Relaxed crystal structures

SrTh2Te5 (I4/mcm), relaxed in r2SCAN+rVV10:
{"group": "I4/mcm", "cell": {"a": 8.532, "c": 14.538}, "sites": [["Sr", "4a", 0, 0, 0.25], ["Th", "8h", 0.1557, 0.6557, 0], ["Te", "4c", 0, 0, 0], ["Te", "16l", 0.1502, 0.6502, 0.3584]]}

SrTh2Te5 (P21/c), relaxed in r2SCAN+rVV10:
{"group": "P2_1/c", "cell": {"a": 9.345, "b": 8.502, "c": 13.516, "beta": 90.11}, "sites": [["Sr", "4e", 0.5026, 0.0353, 0.1754], ["Th", "4e", 0.2515, 0.4211, 0.9921], ["Th", "4e", 0.0032, 0.0211, 0.1807], ["Te", "4e", 0.9543, 0.1636, 0.3993], ["Te", "4e", 0.2242, 0.0402, 0.9989], ["Te", "4e", 0.544, 0.1734, 0.4103], ["Te", "4e", 0.2378, 0.3034, 0.2178], ["Te", "4e", 0.7737, 0.3268, 0.1828]]}

Ho3GaTe2 (C2/m), relaxed in r2SCAN+rVV10:
{"group": "C2/m", "cell": {"a": 7.34, "b": 12.707, "c": 7.468, "beta": 109.13}, "sites": [["Ga", "4g", 0, 0.1681, 0], ["Te", "2b", 0, 0.5, 0], ["Te", "2c", 0, 0, 0.5], ["Te", "4h", 0, 0.6595, 0.5], ["Ho", "4i", 0.2228, 0, 0.2237], ["Ho", "8j", 0.2522, 0.3244, 0.2287]]}
